Relaxed structures from a DFT study of interstitial H near the interface of amorphous HfO2 on amorphous In3GaZn2O8

They can include metastable forms and reference structures, such as a clean host or a free molecule. Learned potentials proposed many of the starting structures, and made any amorphous part.

A periodic cell (Ga10HHf40In30O160Zn20, charge +1), relaxed in r2SCAN:
261
Lattice="11 0 0 0 11 0 0 0 26.6804" pbc="T T T"
Zn 6.82 3.956 0.039
O 4.334 5.736 0.316
In 1.7 9.279 0.28
O 5.065 10.981 0.518
Ga 0.815 4.072 0.748
O 3.453 8.265 0.713
In 9.646 1.784 0.946
O 10.502 5.39 0.911
O 0.376 7.8 1.149
Zn 4.968 1.809 1.185
O 6.974 5.213 1.429
Zn 6.89 7.392 1.427
O 7.39 9.629 1.454
O 8.82 7.31 1.561
In 9.596 9.356 1.793
O 0.569 2.603 1.913
O 0.682 10.217 1.923
O 1.927 5.042 1.984
In 4.844 9.502 1.976
In 1.85 0.951 2.055
In 3.644 6.488 2.102
Zn 7.204 0.407 2.237
In 8.875 5.261 2.345
O 6.488 2.325 2.399
Ga 0.717 6.449 2.412
O 9.207 0.379 2.471
O 3.543 2.144 2.503
O 9.143 3.191 2.748
Zn 5.941 4.136 2.684
O 5.375 7.594 2.738
O 3.114 10.383 2.954
Zn 2.99 3.804 3.329
O 2.11 7.328 3.287
O 4.551 5.043 3.531
O 5.778 10.737 3.526
O 10.482 5.926 3.67
In 1.507 9.224 3.718
Zn 4.198 0.798 3.905
O 10.236 9.068 3.884
Zn 7.764 2.413 3.954
In 10.97 3.375 3.996
O 0.683 1.259 4.249
O 7.839 5.612 4.218
In 9.932 0.107 4.515
In 5.731 6.62 4.7
In 9.21 7.365 4.689
O 1.815 3.957 4.809
O 7.998 0.695 4.941
O 7.257 8.114 4.852
In 6.627 9.965 5.326
O 3.47 1.37 5.522
O 7.002 3.098 5.639
O 9.745 3.637 5.631
O 3.809 6.941 5.68
O 1.819 9.312 5.764
Ga 8.047 4.648 5.85
In 1.512 1.152 6.244
In 2.587 5.282 6.23
O 4.717 9.739 6.307
O 6.296 5.52 6.37
O 10.635 0.045 6.515
Ga 3.332 8.495 6.538
O 9.869 7.951 6.557
Ga 4.238 0.429 6.936
Zn 5.469 3.596 6.878
In 7.607 1.448 6.96
Zn 0.294 9.174 6.992
O 7.441 10.371 7.206
O 5.55 1.59 7.423
O 8.807 5.324 7.423
O 3.804 4.258 7.509
O 0.982 5.548 7.466
In 10.555 3.984 7.663
O 2.702 0.294 7.907
O 0.831 2.263 7.922
Ga 9.129 7.055 7.946
O 9.059 2.337 8.079
Zn 6.346 6.065 8.186
O 2.825 8.103 8.267
In 10.287 0.584 8.567
O 7.521 7.561 8.748
O 6.321 4.086 8.798
O 0.474 9.769 8.861
Zn 1.453 6.728 8.975
In 7.011 9.68 9.097
O 10.402 7.027 9.285
Zn 5.409 1.32 9.442
Zn 2.109 1.946 9.362
In 2.612 9.797 9.534
In 4.297 4.467 9.568
O 4.959 10.386 9.587
O 7.277 1.211 9.704
O 9.036 10.034 9.732
In 8.001 3.364 9.761
O 10.031 4.248 9.793
O 5.261 6.433 9.832
O 3.969 2.446 9.881
O 2.633 5.66 10.235
Ga 10.495 8.803 10.261
O 10.42 1.207 10.52
O 2.302 0.461 10.744
O 1.329 8.034 10.706
Ga 9.793 5.912 10.782
In 7.001 7.069 11.009
In 3.751 7.204 11.109
O 1.645 2.97 11.191
O 7.997 5.263 11.166
O 6.633 9.097 11.169
In 8.517 0.569 11.254
O 9.159 7.666 11.336
In 10.597 3.039 11.588
O 3.535 9.164 11.608
Ga 5.141 10.134 11.565
Zn 0.753 0.391 11.85
O 8.488 2.696 11.774
In 3.554 1.926 11.931
O 4.054 4.085 12.079
In 2.024 4.799 12.108
O 10.798 9.699 12.082
O 5.429 0.895 12.226
O 10.863 5.245 12.181
O 5.388 6.773 12.544
In 1.347 8.362 12.79
Zn 8.056 4.223 12.904
O 8.062 10.699 13.044
In 9.13 8.8 13.108
O 10.82 1.518 13.158
O 2.585 6.603 13.193
Ga 4.986 5.107 13.255
O 2.614 1.003 13.576
O 5.21 9.861 13.682
O 6.4 4.101 13.791
O 10.716 7.516 13.882
O 1.235 3.943 13.964
Zn 5.873 8.053 13.988
O 7.724 7.696 14.069
Hf 6.368 0.423 14.215
Zn 3.386 10.375 14.339
O 9.199 4.612 14.416
Hf 10.98 5.602 14.382
Zn 9.786 0.73 14.681
Hf 1.191 2.045 14.687
O 2.243 8.778 14.69
O 4.32 5.298 14.996
O 5.205 1.934 15.091
Hf 3.153 6.991 15.342
O 8.089 0.435 15.399
O 0.493 10.958 15.386
Zn 8.292 6.709 15.563
O 10.438 2.436 15.666
O 4.906 7.982 15.68
Hf 5.825 3.899 15.762
O 1.499 5.928 15.84
O 2.476 2.383 16.228
O 5.869 10.771 16.188
O 10.009 5.96 16.267
O 3.131 10.723 16.3
O 7.49 2.806 16.374
Hf 9.258 3.869 16.426
O 6.954 5.452 16.385
Hf 1.373 9.745 16.656
Hf 4.353 1.213 16.845
O 7.652 7.949 17.045
Hf 5.83 8.943 17.205
Hf 7.801 0.919 17.319
O 2.537 7.829 17.309
O 4.677 3.42 17.354
O 10.822 8.295 17.37
O 0.151 4.114 17.596
Hf 0.659 6.424 17.656
O 9.501 10.682 17.657
Hf 2.031 3.317 17.911
O 9.255 2.074 18.246
O 8.628 4.64 18.221
O 5.955 1.282 18.318
Hf 7.079 6.019 18.349
Hf 9.057 8.808 18.324
O 5.317 7.388 18.429
O 7.244 10.032 18.527
O 1.314 10.659 18.481
O 4.511 9.9 18.551
O 3.377 1.888 18.68
O 2.21 5.183 18.723
O 0.907 2.129 19.118
Hf 10.504 0.555 19.225
Hf 3.589 8.144 19.315
Hf 5.249 3.003 19.434
Hf 10.059 3.663 19.422
O 5.991 4.83 19.39
O 10.697 5.863 19.501
O 8.365 7.181 19.474
O 1.483 7.709 19.73
O 10.02 9.472 20.007
Hf 5.937 10.719 20.048
Hf 2.525 0.661 20.082
O 6.841 2.439 20.495
Hf 1.546 5.767 20.631
O 4.537 1.048 20.736
O 9.844 1.927 20.699
O 8.729 4.492 20.733
O 3.635 6.616 20.663
O 2.756 9.688 20.73
O 0.664 0.172 21.005
O 0.498 3.986 21.035
O 5.162 9.073 20.97
O 4.294 3.694 21.148
Hf 9.336 6.333 21.102
Hf 0.733 9.066 21.181
O 7.402 10.713 21.371
O 2.313 1.924 21.708
O 0.133 6.96 21.887
Hf 7.491 3.483 21.98
Hf 0.329 2.136 22.07
O 8.074 7.61 22.056
Hf 4.41 5.494 22.184
O 6.423 5.207 22.441
O 2.287 5.607 22.53
Hf 4.153 2.154 22.647
Hf 3.937 9.134 22.58
Hf 8.258 9.527 22.608
O 1.99 8.542 22.817
O 10.268 9.377 22.791
O 4.184 0.037 23.124
O 8.911 5.377 23.066
O 6.202 2.325 23.232
O 8.92 2.607 23.234
O 4.801 7.338 23.339
O 0.618 0.66 23.728
O 4.105 4.085 23.654
O 0.446 3.24 23.813
Hf 7.345 6.608 23.753
Hf 1.353 6.845 23.793
O 7.316 8.659 24.217
O 8.655 10.897 24.214
Hf 9.748 4.19 24.52
Hf 7.562 1.634 24.6
O 3.206 1.859 24.552
Hf 10.536 10.219 24.678
O 6.145 0.154 24.907
O 10.957 5.881 24.908
O 3.72 9.23 24.874
O 2.811 6.268 25.04
O 5.861 5.81 25.11
O 0.601 8.476 25.247
Hf 4.132 0.151 25.265
Hf 1.174 1.876 25.275
O 8.039 3.461 25.423
O 8.43 6.307 25.453
Hf 3.822 4.308 25.61
Hf 4.411 7.436 25.589
H 6.342 5.927 25.946
Hf 7.289 9.853 26.051
O 10.856 0.534 26.202
O 10.583 3.107 26.196
O 9.298 9.143 26.215
O 2.145 3.507 26.284
Hf 10.045 7.097 26.341
O 5.181 3.021 26.377
O 2.395 0.333 26.529
O 6.059 8.226 26.501
O 7.936 0.958 26.605

A periodic cell (Ga10HHf40In30O160Zn20, charge -1), relaxed in r2SCAN:
261
Lattice="11 0 0 0 11 0 0 0 26.6804" pbc="T T T"
O 7.941 1.01 0.022
H 6.16 7.399 0.089
In 1.773 9.197 0.147
O 4.286 5.746 0.381
O 4.785 0.19 0.681
Ga 0.845 4.049 0.741
O 10.501 5.382 0.91
O 3.561 8.281 0.863
In 9.673 1.798 0.981
Zn 5.005 2.025 1.058
O 0.463 7.749 1.065
O 7.032 9.597 1.275
O 7.04 5.26 1.498
Zn 6.909 7.417 1.492
O 8.868 7.39 1.683
In 9.738 9.362 1.757
In 1.972 0.922 1.929
O 0.598 2.556 1.905
O 0.781 10.168 1.874
O 1.934 5.023 1.989
In 4.883 9.571 2.031
Zn 7.166 0.427 2.071
In 3.704 6.523 2.186
O 9.162 0.276 2.446
In 8.907 5.229 2.362
Ga 0.747 6.436 2.382
O 3.557 2.219 2.467
O 6.403 2.272 2.526
Zn 5.928 4.12 2.515
O 9.162 3.142 2.795
O 5.408 7.637 2.876
O 3.153 10.454 3.046
Zn 2.999 3.835 3.324
O 2.105 7.307 3.325
O 4.603 5.021 3.53
O 5.846 10.769 3.57
O 10.532 5.894 3.659
In 1.585 9.24 3.712
Zn 4.305 0.94 3.834
O 10.327 9.072 3.893
Zn 7.721 2.372 3.962
In 10.999 3.363 3.998
O 0.657 1.275 4.283
O 7.918 5.62 4.268
In 9.949 0.09 4.506
In 9.27 7.367 4.65
In 5.801 6.59 4.71
O 1.844 3.931 4.837
O 7.33 8.101 4.935
O 8.049 0.693 4.984
In 6.662 9.955 5.324
O 3.508 1.367 5.5
O 7.057 3.087 5.684
O 9.81 3.669 5.668
O 3.853 6.908 5.718
O 1.868 9.284 5.785
Ga 8.106 4.635 5.869
In 1.543 1.164 6.223
In 2.617 5.267 6.231
O 6.325 5.492 6.388
O 4.763 9.709 6.35
O 10.67 0.023 6.529
O 9.926 7.907 6.551
Ga 3.373 8.469 6.553
Ga 4.264 0.416 6.894
Zn 5.499 3.584 6.868
In 7.641 1.431 6.975
Zn 0.326 9.161 6.977
O 7.47 10.357 7.224
O 5.574 1.57 7.424
O 3.826 4.223 7.512
O 8.81 5.3 7.484
O 1.024 5.532 7.492
In 10.588 3.978 7.679
O 2.739 0.305 7.899
O 0.858 2.253 7.927
Ga 9.15 7.047 7.937
O 9.088 2.322 8.106
Zn 6.387 6.047 8.191
O 2.874 8.087 8.301
In 10.328 0.569 8.565
O 6.337 4.067 8.821
O 7.546 7.555 8.76
O 0.508 9.747 8.87
Zn 1.472 6.726 8.98
In 7.03 9.674 9.103
O 10.414 7.018 9.291
Zn 5.421 1.31 9.426
Zn 2.141 1.938 9.351
In 2.648 9.81 9.515
In 4.317 4.455 9.56
O 4.973 10.378 9.607
O 7.288 1.189 9.721
O 9.061 10.02 9.741
In 8.025 3.349 9.762
O 10.056 4.236 9.813
O 5.282 6.423 9.826
O 3.989 2.437 9.896
O 2.653 5.638 10.241
Ga 10.517 8.788 10.26
O 10.441 1.196 10.523
O 2.315 0.455 10.743
O 1.338 7.995 10.721
Ga 9.808 5.902 10.786
In 7.014 7.058 11.012
In 3.756 7.206 11.074
O 1.657 2.961 11.196
O 8.01 5.253 11.175
O 6.648 9.088 11.178
In 8.542 0.553 11.259
O 9.171 7.654 11.341
In 10.61 3.028 11.6
O 3.544 9.155 11.605
Ga 5.152 10.128 11.572
O 8.499 2.684 11.779
Zn 0.77 0.38 11.856
In 3.558 1.92 11.938
O 4.056 4.069 12.099
In 2.032 4.789 12.118
O 10.811 9.686 12.081
O 5.433 0.893 12.238
O 10.873 5.239 12.191
O 5.377 6.763 12.533
In 1.346 8.34 12.793
Zn 8.054 4.208 12.91
In 9.134 8.789 13.109
O 8.079 10.693 13.056
O 10.815 1.502 13.158
O 2.568 6.58 13.214
Ga 4.985 5.103 13.264
O 2.603 0.99 13.572
O 5.211 9.854 13.675
O 6.398 4.095 13.802
O 10.71 7.505 13.891
O 1.225 3.92 13.97
O 7.718 7.67 14.045
Zn 5.869 8.043 13.974
Hf 6.353 0.43 14.223
Zn 3.381 10.363 14.336
O 9.202 4.591 14.418
Hf 10.981 5.589 14.396
Zn 9.766 0.713 14.677
Hf 1.176 2.023 14.702
O 2.24 8.77 14.676
O 4.309 5.29 15
O 5.186 1.933 15.097
Hf 3.13 6.981 15.344
O 8.064 0.453 15.402
O 0.468 10.933 15.369
Zn 8.285 6.697 15.555
O 10.422 2.416 15.669
O 4.889 7.974 15.653
Hf 5.803 3.894 15.778
O 1.486 5.908 15.855
O 2.45 2.375 16.242
O 5.84 10.768 16.172
O 9.996 5.951 16.266
O 3.1 10.73 16.281
O 7.471 2.809 16.384
Hf 9.253 3.861 16.44
O 6.936 5.452 16.374
Hf 1.354 9.738 16.664
Hf 4.328 1.206 16.859
O 7.636 7.948 17.015
Hf 5.804 8.933 17.183
Hf 7.778 0.927 17.329
O 2.511 7.832 17.281
O 4.641 3.409 17.353
O 10.8 8.297 17.36
O 0.139 4.107 17.597
O 9.471 10.698 17.643
Hf 0.651 6.427 17.688
Hf 2.022 3.324 17.929
O 9.234 2.087 18.247
O 8.615 4.646 18.215
O 5.928 1.273 18.329
Hf 7.068 6.02 18.339
Hf 9.03 8.816 18.302
O 5.297 7.371 18.396
O 4.479 9.889 18.489
O 7.214 10.025 18.497
O 1.269 10.678 18.455
O 3.363 1.879 18.695
O 2.188 5.19 18.732
O 0.896 2.137 19.131
Hf 10.475 0.57 19.225
O 5.965 4.823 19.342
Hf 3.585 8.116 19.327
Hf 10.049 3.681 19.443
Hf 5.226 3.01 19.473
O 10.664 5.858 19.5
O 8.343 7.197 19.457
O 1.456 7.696 19.689
O 9.97 9.5 19.975
Hf 5.88 10.687 20.016
Hf 2.491 0.673 20.101
O 6.825 2.455 20.5
O 9.824 1.943 20.707
O 8.711 4.51 20.729
Hf 1.504 5.784 20.671
O 3.598 6.591 20.685
O 2.698 9.686 20.665
O 4.503 0.991 20.771
O 5.068 9.004 20.847
O 0.628 0.175 20.992
O 0.495 3.986 21.036
Hf 9.27 6.36 21.134
O 4.272 3.674 21.168
Hf 0.674 9.066 21.152
O 7.311 10.662 21.353
O 2.303 1.882 21.754
O 0.066 6.991 21.854
Hf 7.479 3.503 21.998
O 7.966 7.614 22.043
Hf 0.311 2.132 22.101
Hf 4.36 5.465 22.261
O 6.385 5.22 22.383
Hf 3.866 9.079 22.49
O 2.226 5.648 22.567
Hf 8.21 9.517 22.612
Hf 4.16 2.071 22.733
O 1.904 8.549 22.732
O 10.193 9.448 22.748
O 8.854 5.394 23.084
O 6.198 2.399 23.235
O 4.288 10.849 23.196
O 8.907 2.652 23.268
O 4.715 7.42 23.29
O 4.002 4.008 23.65
O 0.538 0.663 23.724
O 0.462 3.243 23.809
Hf 7.263 6.58 23.81
Hf 1.381 6.918 23.882
O 7.457 8.601 24.28
O 8.532 10.941 24.261
O 3.21 1.693 24.536
Hf 9.765 4.208 24.539
Hf 7.515 1.813 24.726
Hf 10.428 10.247 24.699
O 10.95 5.894 24.904
O 5.718 5.844 24.977
O 6.07 0.504 25.071
O 2.81 6.294 25.088
O 3.068 9.103 25.05
O 0.389 8.442 25.186
Hf 1.207 1.839 25.271
Hf 4.107 10.897 25.376
O 8.063 3.591 25.505
O 8.399 6.253 25.512
Hf 3.856 4.367 25.625
O 5.409 9.229 25.64
Hf 4.449 7.456 25.693
Hf 7.227 9.976 25.933
O 10.802 0.542 26.192
O 10.618 3.106 26.194
O 2.195 3.473 26.282
Zn 6.773 4.806 26.331
Hf 10.012 7.113 26.336
O 9.248 9.175 26.303
O 5.344 3.265 26.357
O 2.303 0.35 26.51

A periodic cell (Ga10HHf40In30O160Zn20, charge -1), relaxed in r2SCAN:
261
Lattice="11 0 0 0 11 0 0 0 26.6804" pbc="T T T"
O 5.887 8.578 0.114
O 4.48 5.769 0.299
In 1.711 9.239 0.258
O 5.032 0.106 0.557
Ga 0.856 4.093 0.724
O 3.423 8.224 0.731
In 9.629 1.87 0.947
O 10.534 5.415 0.922
Zn 5.036 1.939 1.117
O 0.357 7.814 1.132
O 7.007 5.322 1.388
Zn 6.891 7.441 1.444
O 7.539 9.703 1.515
O 8.83 7.344 1.56
In 9.649 9.414 1.794
O 0.6 2.637 1.923
O 1.972 5.077 1.946
In 4.831 9.514 1.911
O 0.703 10.225 1.914
In 1.887 0.962 1.959
In 3.675 6.509 2.077
Zn 7.227 0.445 2.288
In 8.876 5.281 2.316
Zn 5.946 4.146 2.429
Ga 0.731 6.46 2.383
O 9.263 0.467 2.496
O 3.552 2.174 2.45
O 6.423 2.294 2.535
O 9.142 3.228 2.763
O 5.381 7.622 2.787
O 3.122 10.418 2.937
Zn 3.021 3.826 3.288
O 2.111 7.335 3.287
O 4.606 5.024 3.452
O 5.779 10.701 3.521
O 10.504 5.932 3.654
In 1.541 9.244 3.698
Zn 4.243 0.855 3.827
O 10.262 9.098 3.898
Zn 7.758 2.451 3.971
In 10.99 3.399 3.976
O 7.882 5.621 4.231
O 0.683 1.302 4.283
In 9.946 0.142 4.511
In 5.763 6.58 4.656
In 9.239 7.379 4.662
O 1.848 3.974 4.781
O 7.998 0.694 4.945
O 7.286 8.089 4.904
In 6.631 9.945 5.3
O 3.495 1.345 5.487
O 9.786 3.664 5.64
O 7.048 3.099 5.688
O 3.833 6.913 5.681
O 1.846 9.306 5.759
Ga 8.08 4.658 5.852
In 1.535 1.159 6.228
In 2.602 5.273 6.216
O 4.741 9.71 6.331
O 6.305 5.512 6.364
O 10.65 0.036 6.521
Ga 3.35 8.472 6.521
O 9.903 7.922 6.553
Ga 4.253 0.414 6.897
Zn 5.489 3.591 6.864
In 7.62 1.425 6.956
Zn 0.312 9.17 6.97
O 7.446 10.351 7.2
O 5.559 1.574 7.419
O 3.815 4.232 7.498
O 8.805 5.308 7.456
O 1.006 5.526 7.475
In 10.568 3.973 7.664
O 2.727 0.3 7.898
O 0.846 2.255 7.923
Ga 9.137 7.048 7.937
O 9.07 2.317 8.085
Zn 6.355 6.059 8.173
O 2.839 8.087 8.259
In 10.308 0.571 8.562
O 7.53 7.551 8.749
O 6.327 4.076 8.804
O 0.492 9.752 8.857
Zn 1.466 6.718 8.969
In 7.019 9.671 9.09
O 10.405 7.012 9.284
Zn 5.41 1.302 9.424
Zn 2.127 1.928 9.352
In 2.637 9.788 9.513
In 4.306 4.453 9.551
O 4.966 10.37 9.594
O 7.279 1.188 9.711
O 9.047 10.017 9.729
In 8.01 3.344 9.754
O 10.039 4.228 9.798
O 5.266 6.423 9.826
O 3.98 2.434 9.888
O 2.643 5.633 10.229
Ga 10.507 8.787 10.249
O 10.426 1.19 10.52
O 2.309 0.442 10.736
O 1.335 8.005 10.698
Ga 9.795 5.894 10.776
In 7.005 7.054 11.003
In 3.751 7.179 11.112
O 1.646 2.946 11.186
O 7.999 5.246 11.169
O 6.648 9.086 11.168
In 8.526 0.547 11.257
O 9.16 7.647 11.333
In 10.598 3.019 11.6
O 3.543 9.144 11.591
Ga 5.148 10.116 11.57
Zn 0.763 0.373 11.848
O 8.487 2.678 11.77
In 3.558 1.907 11.933
O 4.055 4.063 12.092
In 2.026 4.772 12.104
O 10.803 9.678 12.067
O 5.431 0.879 12.233
O 10.867 5.228 12.172
O 5.394 6.754 12.544
In 1.346 8.336 12.778
Zn 8.046 4.2 12.908
In 9.134 8.781 13.103
O 8.079 10.687 13.057
O 10.806 1.484 13.155
O 2.584 6.575 13.172
Ga 4.979 5.093 13.268
O 2.604 0.978 13.566
O 5.21 9.839 13.672
O 6.395 4.089 13.805
O 1.218 3.9 13.947
O 10.715 7.493 13.869
Zn 5.868 8.031 13.998
O 7.724 7.689 14.074
Hf 6.358 0.411 14.231
Zn 3.383 10.356 14.338
O 9.211 4.564 14.407
Hf 10.978 5.576 14.376
Zn 9.775 0.687 14.689
Hf 1.173 2.007 14.696
O 2.251 8.759 14.652
O 4.313 5.29 15.002
O 5.207 1.924 15.093
Hf 3.129 6.986 15.35
O 8.07 0.442 15.414
O 0.476 10.909 15.377
Zn 8.298 6.719 15.58
O 10.428 2.399 15.674
O 4.896 7.963 15.683
Hf 5.817 3.9 15.785
O 1.49 5.883 15.82
O 2.451 2.359 16.225
O 10.007 5.95 16.244
O 5.84 10.745 16.173
O 3.111 10.709 16.289
O 7.482 2.812 16.392
Hf 9.265 3.856 16.434
O 6.949 5.459 16.375
Hf 1.368 9.717 16.685
Hf 4.337 1.199 16.846
O 7.65 7.943 17.058
O 2.469 7.813 17.243
Hf 5.81 8.928 17.214
Hf 7.798 0.928 17.341
O 4.621 3.396 17.329
O 10.794 8.283 17.39
O 0.16 4.116 17.584
Hf 0.661 6.413 17.659
O 9.483 10.691 17.678
Hf 2.046 3.321 17.911
O 8.653 4.67 18.205
O 5.944 1.27 18.311
O 9.247 2.095 18.253
Hf 7.099 6.025 18.347
O 5.319 7.38 18.443
Hf 9.048 8.81 18.36
O 4.494 9.889 18.534
O 7.227 10.028 18.525
O 1.294 10.665 18.473
O 3.367 1.865 18.672
O 2.209 5.191 18.722
O 0.904 2.139 19.109
Hf 10.495 0.575 19.24
O 5.984 4.789 19.267
Hf 5.242 2.992 19.449
Hf 10.074 3.699 19.439
O 10.697 5.887 19.504
O 8.341 7.2 19.517
Hf 3.66 8.131 19.455
O 1.539 7.727 19.757
O 10.024 9.488 20.011
Hf 5.908 10.697 20.041
Hf 2.506 0.655 20.084
O 6.84 2.449 20.497
O 4.522 1.026 20.721
O 9.845 1.953 20.712
O 8.735 4.511 20.722
Hf 1.536 5.792 20.654
O 3.666 6.565 20.738
O 2.738 9.712 20.762
O 5.096 9.021 20.915
O 0.645 0.182 21.003
O 0.513 3.996 21.03
O 4.324 3.689 21.146
Hf 9.272 6.367 21.192
Hf 0.72 9.073 21.213
O 7.327 10.679 21.39
O 2.304 1.916 21.695
O 0.092 7.006 21.876
Hf 7.472 3.532 21.986
Hf 0.332 2.158 22.088
O 8.024 7.651 22.136
O 6.41 5.265 22.245
Hf 4.395 5.437 22.324
O 2.225 5.658 22.547
Hf 4.144 2.103 22.647
Hf 3.935 9.12 22.631
Hf 8.237 9.57 22.679
O 1.991 8.557 22.837
O 10.252 9.422 22.808
O 4.232 0.006 23.119
O 8.809 5.372 23.077
O 6.164 2.412 23.259
O 8.856 2.662 23.285
O 4.925 7.391 23.308
O 3.797 3.933 23.565
O 0.618 0.688 23.719
O 0.407 3.262 23.815
Hf 7.119 6.653 23.821
Hf 1.376 6.875 23.87
O 8.655 0.005 24.238
O 7.326 8.773 24.288
Hf 9.675 4.248 24.549
O 3.202 1.762 24.566
Hf 7.509 1.745 24.683
O 5.566 5.391 24.709
Hf 10.516 10.278 24.698
O 6.137 0.222 24.949
O 10.936 5.92 24.916
O 3.772 9.179 24.87
O 2.861 6.304 25.032
O 0.588 8.515 25.238
Hf 4.137 0.103 25.303
Hf 1.177 1.923 25.26
H 6.409 7.211 25.423
Hf 3.91 4.304 25.536
O 8.406 6.188 25.483
O 8.058 3.498 25.557
Hf 4.595 7.374 25.595
Hf 7.308 9.958 26.118
O 10.854 0.598 26.206
O 10.607 3.154 26.205
Zn 6.73 4.73 26.243
O 9.298 9.16 26.203
O 5.299 3.118 26.34
O 2.192 3.507 26.279
Hf 9.994 7.119 26.344
O 2.378 0.284 26.531
O 7.944 0.972 26.65
